Relaxed structures: Im-3m Na(110) on P4/mbm Hf3Si2(110)

9 cells of Na(110) on 3 of Hf3Si2(110), with [1-11] along [1-11]; the film is strained by +0.6% and −3.6% in the plane and +0.9% along its normal. The learned potential PET-MAD placed the film on the substrate, for up to three pairs of terminations. DFT then relaxed up to 6 Å on each side of the interface, with the rest of the substrate held and the rest of the film rigid, and the same atoms of each slab alone.

The interface (Hf54Na36Si36), relaxed in r2SCAN+rVV10:
126
Lattice="3.6444 9.8803 0 -10.9331 0 0 0 0 38.4" pbc="T T F"
Si -7.292 6.186 6.985
Si -3.647 6.186 6.985
Si -0.003 6.186 6.985
Si -7.29 8.633 6.983
Si -3.646 8.633 6.983
Si -0.002 8.633 6.983
Hf -9.115 0.688 7.138
Hf -5.47 0.688 7.138
Hf -1.826 0.688 7.138
Hf -9.113 4.252 7.135
Hf -5.469 4.252 7.135
Hf -1.824 4.252 7.135
Si -7.291 2.47 8.113
Si -3.646 2.47 8.113
Si -0.002 2.47 8.113
Hf -5.467 7.409 8.644
Hf -1.823 7.409 8.644
Hf 1.821 7.409 8.644
Hf -7.291 0.009 9.467
Hf -3.647 0.009 9.467
Hf -0.002 0.009 9.467
Hf -7.292 4.93 9.466
Hf -3.647 4.93 9.466
Hf -0.003 4.93 9.466
Hf -9.112 2.471 10.196
Hf -5.468 2.471 10.196
Hf -1.823 2.471 10.196
Si -7.288 7.41 10.695
Si -3.643 7.41 10.695
Si 0.001 7.41 10.695
Si -7.289 1.248 11.92
Si -3.644 1.248 11.92
Si 0 1.248 11.92
Si -7.289 3.692 11.92
Si -3.644 3.692 11.92
Si 0 3.692 11.92
Hf -5.467 5.699 11.92
Hf -1.822 5.699 11.92
Hf 1.822 5.699 11.92
Hf -5.467 9.122 11.92
Hf -1.822 9.122 11.92
Hf 1.822 9.122 11.92
Si -7.289 7.41 13.142
Si -3.644 7.41 13.142
Si 0 7.41 13.142
Hf -9.111 2.47 13.631
Hf -5.467 2.47 13.631
Hf -1.822 2.47 13.631
Hf -7.289 0 14.39
Hf -3.644 0 14.39
Hf 0 0 14.39
Hf -7.289 4.94 14.39
Hf -3.644 4.94 14.39
Hf 0 4.94 14.39
Hf -5.466 7.41 15.148
Hf -1.822 7.411 15.148
Hf 1.822 7.41 15.147
Si -7.289 2.47 15.63
Si -3.644 2.47 15.631
Si 0 2.47 15.63
Hf -9.11 0.758 16.878
Hf -5.465 0.76 16.881
Hf -1.821 0.759 16.878
Hf -9.112 4.182 16.878
Hf -5.468 4.181 16.881
Hf -1.822 4.183 16.878
Si -7.289 6.176 16.882
Si -3.645 6.177 16.883
Si -0.001 6.177 16.881
Si -7.287 8.644 16.881
Si -3.643 8.644 16.882
Si 0.001 8.645 16.882
Si -7.293 2.471 18.071
Si -3.64 2.47 18.071
Si 0 2.471 18.069
Hf -5.468 7.41 18.541
Hf -1.82 7.411 18.541
Hf 1.822 7.411 18.537
Hf -7.28 0.02 19.363
Hf -3.631 0.021 19.37
Hf 0.003 0.018 19.364
Hf -7.301 4.92 19.37
Hf -3.654 4.921 19.363
Hf -0.001 4.923 19.365
Hf -9.117 2.467 19.961
Hf -5.466 2.47 19.951
Hf -1.815 2.474 19.961
Si -7.294 7.407 20.568
Si -3.644 7.411 20.565
Si 0.006 7.415 20.568
Na -5.474 5.641 22.197
Na -1.856 5.615 22.178
Na 1.775 5.623 22.216
Na -5.435 9.208 22.177
Na -1.811 9.183 22.197
Na 1.874 9.21 22.212
Na -3.663 2.407 22.776
Na -7.269 2.534 22.773
Na 0.004 2.485 22.822
Na -3.618 7.463 25.26
Na -7.551 6.525 25.373
Na 0.322 8.408 25.395
Na -0.829 5.119 25.544
Na -6.393 9.814 25.549
Na -6.03 0.863 25.606
Na -4.832 4.184 25.598
Na -2.034 1.807 25.714
Na -8.838 3.247 25.707
Na -8.066 0.326 28.484
Na -4.017 1.424 28.484
Na 0.032 2.521 28.484
Na -6.851 3.619 28.484
Na -2.802 4.717 28.484
Na 1.247 5.815 28.484
Na -5.637 6.913 28.484
Na -1.587 8.011 28.484
Na 2.462 9.108 28.484
Na -6.041 0.879 31.465
Na -1.992 1.977 31.465
Na -8.876 3.074 31.465
Na -4.827 4.172 31.465
Na -0.777 5.27 31.465
Na -7.661 6.368 31.465
Na -3.612 7.466 31.465
Na 0.438 8.563 31.465
Na -6.446 9.661 31.465

The strained slab of Im-3m Na(110) alone (Na36), relaxed in r2SCAN+rVV10:
36
Lattice="3.6444 9.8803 0 -10.9331 0 0 0 0 22.4" pbc="T T F"
Na -8.066 0.337 6.791
Na -4.021 1.419 6.793
Na 0.029 2.516 6.779
Na -6.846 3.631 6.77
Na -2.791 4.712 6.779
Na 1.247 5.808 6.8
Na -5.617 6.914 6.782
Na -1.588 8.007 6.794
Na 2.462 9.101 6.776
Na -6.043 0.877 9.701
Na -1.985 1.981 9.695
Na -8.871 3.074 9.691
Na -4.832 4.167 9.692
Na -0.787 5.28 9.705
Na -7.659 6.373 9.699
Na -3.619 7.472 9.701
Na 0.441 8.569 9.7
Na -6.453 9.662 9.699
Na -8.063 0.325 12.648
Na -4.014 1.423 12.648
Na 0.035 2.521 12.648
Na -6.849 3.619 12.648
Na -2.799 4.716 12.648
Na 1.25 5.814 12.648
Na -5.634 6.912 12.648
Na -1.584 8.01 12.648
Na 2.465 9.108 12.648
Na -6.038 0.878 15.63
Na -1.989 1.976 15.63
Na -8.873 3.074 15.63
Na -4.824 4.171 15.63
Na -0.774 5.269 15.63
Na -7.658 6.367 15.63
Na -3.609 7.465 15.63
Na 0.44 8.563 15.63
Na -6.444 9.661 15.63

The interface (Hf54Na36Si36), relaxed in r2SCAN+rVV10:
126
Lattice="3.6444 9.8803 0 -10.9331 0 0 0 0 38.4" pbc="T T F"
Hf -9.112 2.475 6.779
Hf -5.468 2.475 6.779
Hf -1.824 2.475 6.779
Hf -7.288 0.01 7.37
Hf -3.644 0.01 7.37
Hf 0 0.01 7.37
Hf -7.29 4.935 7.371
Hf -3.646 4.935 7.371
Hf -0.001 4.935 7.371
Hf -5.467 7.411 8.216
Hf -1.823 7.411 8.216
Hf 1.822 7.411 8.216
Si -7.29 2.471 8.664
Si -3.645 2.471 8.664
Si -0.001 2.471 8.664
Hf -9.11 0.754 9.845
Hf -5.466 0.754 9.845
Hf -1.822 0.754 9.845
Hf -9.11 4.19 9.846
Hf -5.466 4.19 9.846
Hf -1.822 4.19 9.846
Si -7.288 6.179 9.842
Si -3.643 6.179 9.842
Si 0.001 6.179 9.842
Si -7.288 8.644 9.84
Si -3.644 8.644 9.84
Si 0.001 8.644 9.84
Si -7.288 2.47 11.077
Si -3.643 2.47 11.077
Si 0.001 2.47 11.077
Hf -5.466 7.412 11.547
Hf -1.821 7.412 11.547
Hf 1.823 7.412 11.547
Hf -7.289 0 12.307
Hf -3.644 0 12.307
Hf 0 0 12.307
Hf -7.289 4.94 12.307
Hf -3.644 4.94 12.307
Hf 0 4.94 12.307
Hf -9.111 2.47 13.066
Hf -5.467 2.47 13.066
Hf -1.822 2.47 13.066
Si -7.289 7.41 13.555
Si -3.644 7.41 13.555
Si 0 7.41 13.555
Si -7.289 1.248 14.778
Si -3.644 1.248 14.778
Si 0 1.248 14.778
Si -7.289 3.692 14.778
Si -3.644 3.692 14.778
Si 0 3.692 14.778
Hf -5.467 5.699 14.778
Hf -1.822 5.699 14.778
Hf 1.822 5.699 14.778
Hf -5.467 9.122 14.778
Hf -1.822 9.122 14.778
Hf 1.822 9.122 14.778
Si -7.288 7.413 16.002
Si -3.645 7.415 16.002
Si 0.001 7.414 16.002
Hf -9.111 2.469 16.498
Hf -5.469 2.47 16.498
Hf -1.823 2.469 16.498
Hf -10.929 -0.001 17.242
Hf -7.287 0 17.242
Hf -3.642 0 17.241
Hf -7.293 4.944 17.226
Hf -3.651 4.945 17.223
Hf -0.002 4.945 17.223
Hf -5.467 7.424 18.022
Hf -1.821 7.425 18.017
Hf 1.825 7.423 18.019
Si -7.29 2.471 18.465
Si -3.648 2.472 18.461
Si 0 2.47 18.462
Hf -1.826 4.201 19.637
Hf -9.114 0.759 19.693
Hf -5.463 0.759 19.691
Hf -1.823 0.759 19.677
Hf -9.117 4.195 19.659
Hf -5.47 4.199 19.657
Si -7.289 6.197 19.676
Si -3.642 6.2 19.668
Si 0.003 6.198 19.667
Si -7.292 8.62 19.727
Si -3.645 8.626 19.72
Si 0.005 8.622 19.72
Si -7.295 2.491 20.839
Si -3.643 2.499 20.836
Si -0.026 2.49 20.838
Na -1.795 7.223 21.802
Na 1.821 7.097 21.881
Na -5.43 7.17 21.851
Na -0.026 0.129 22.683
Na -7.26 0.196 22.729
Na -3.59 0.203 22.69
Na -1.877 3.734 22.935
Na -9.179 3.398 22.989
Na -5.524 3.471 23.002
Na -6.777 6.258 25.307
Na -2.679 7.392 25.349
Na 0.192 5.304 25.621
Na 1.462 8.509 25.61
Na -5.48 9.515 25.739
Na -5.057 0.79 25.785
Na -0.96 1.909 25.762
Na -3.826 4.154 25.922
Na -7.822 2.933 25.955
Na -7.076 0.264 28.666
Na -3.027 1.362 28.666
Na -9.911 2.459 28.666
Na -5.862 3.557 28.666
Na -1.812 4.655 28.666
Na -8.696 5.753 28.666
Na -4.647 6.851 28.666
Na -0.597 7.949 28.666
Na -7.481 9.046 28.666
Na -5.051 0.817 31.647
Na -1.002 1.914 31.647
Na -7.886 3.012 31.647
Na -3.837 4.11 31.647
Na 0.213 5.208 31.647
Na -6.671 6.306 31.647
Na -2.622 7.404 31.647
Na 1.427 8.501 31.647
Na -5.456 9.599 31.647

The interface (Hf54Na36Si36), relaxed in r2SCAN+rVV10:
126
Lattice="3.6444 9.8803 0 -10.9331 0 0 0 0 40.32" pbc="T T F"
Si -7.289 2.47 7.456
Si -3.644 2.47 7.456
Si 0 2.47 7.456
Hf -9.113 0.759 8.554
Hf -5.468 0.759 8.554
Hf -1.824 0.759 8.554
Hf -9.114 4.182 8.553
Hf -5.469 4.182 8.553
Hf -1.825 4.182 8.553
Si -7.29 6.208 8.602
Si -3.646 6.208 8.602
Si -0.002 6.208 8.602
Si -7.288 8.614 8.599
Si -3.644 8.614 8.599
Si 0 8.614 8.599
Si -7.29 2.47 9.81
Si -3.646 2.47 9.81
Si -0.002 2.47 9.81
Hf -5.467 7.413 10.256
Hf -1.822 7.413 10.256
Hf 1.822 7.413 10.256
Hf -7.291 0.004 11.043
Hf -3.646 0.004 11.043
Hf -0.002 0.004 11.043
Hf -7.291 4.935 11.041
Hf -3.647 4.935 11.041
Hf -0.003 4.935 11.041
Hf -9.112 2.472 11.787
Hf -5.468 2.472 11.787
Hf -1.823 2.472 11.787
Si -7.288 7.411 12.285
Si -3.643 7.411 12.285
Si 0.001 7.411 12.285
Si -7.289 1.248 13.496
Si -3.644 1.248 13.496
Si 0 1.248 13.496
Si -7.289 3.692 13.496
Si -3.644 3.692 13.496
Si 0 3.692 13.496
Hf -5.467 5.699 13.496
Hf -1.822 5.699 13.496
Hf 1.822 5.699 13.496
Hf -5.467 9.122 13.496
Hf -1.822 9.122 13.496
Hf 1.822 9.122 13.496
Si -7.289 7.41 14.718
Si -3.644 7.41 14.718
Si 0 7.41 14.718
Hf -9.111 2.47 15.208
Hf -5.467 2.47 15.208
Hf -1.822 2.47 15.208
Hf -7.289 0 15.966
Hf -3.644 0 15.966
Hf 0 0 15.966
Hf -7.289 4.94 15.966
Hf -3.644 4.94 15.966
Hf 0 4.94 15.966
Hf -5.468 7.41 16.741
Hf -1.827 7.409 16.731
Hf 1.824 7.41 16.734
Si -7.289 2.473 17.215
Si -3.647 2.475 17.202
Si 0.002 2.466 17.205
Hf -1.823 0.749 18.439
Hf -5.465 0.76 18.442
Hf -1.823 4.191 18.438
Si -0.003 8.635 18.444
Hf -9.103 0.759 18.465
Hf -9.112 4.178 18.455
Hf -5.473 4.191 18.459
Si -7.291 6.184 18.471
Si -3.652 6.187 18.463
Si 0.002 6.18 18.451
Si -7.285 8.634 18.463
Si -3.649 8.639 18.467
Si -3.632 2.478 19.622
Si -0.019 2.469 19.631
Si -7.271 2.475 19.663
Hf -1.819 7.411 20.091
Hf 1.804 7.408 20.107
Hf -5.471 7.411 20.154
Hf -7.182 0.012 20.913
Hf -7.376 4.937 20.912
Hf -0.024 4.945 20.907
Hf -3.588 4.962 20.908
Hf -0.028 9.869 20.885
Hf 3.607 9.872 20.895
Hf -9.146 2.418 21.504
Hf -1.837 2.442 21.53
Hf -5.389 2.534 21.538
Na -1.649 7.46 23.345
Na 2.125 7.728 23.374
Na -5.107 8.323 23.485
Na -5.944 5.084 23.955
Na 1.12 4.518 24.114
Na -3.823 0.774 24.169
Na -2.635 4.211 24.199
Na -0.138 1.162 24.264
Na -7.274 1.686 24.271
Na 0.241 7.205 26.764
Na -6.723 8.211 26.821
Na -3.793 6.218 26.942
Na -2.556 9.389 26.912
Na -4.957 2.874 26.993
Na -7.859 4.939 27.048
Na -0.919 3.888 27.141
Na -2.162 0.591 27.177
Na -9.102 1.637 27.183
Na -4.201 0.05 29.967
Na -0.152 1.148 29.967
Na -7.036 2.245 29.967
Na -2.987 3.343 29.967
Na 1.063 4.441 29.967
Na -5.821 5.539 29.967
Na -1.772 6.637 29.967
Na 2.278 7.734 29.967
Na -4.606 8.832 29.967
Na -2.176 0.603 32.949
Na -9.06 1.7 32.949
Na -5.011 2.798 32.949
Na -0.962 3.896 32.949
Na -7.846 4.994 32.949
Na -3.796 6.092 32.949
Na 0.253 7.19 32.949
Na -6.631 8.287 32.949
Na -2.581 9.385 32.949
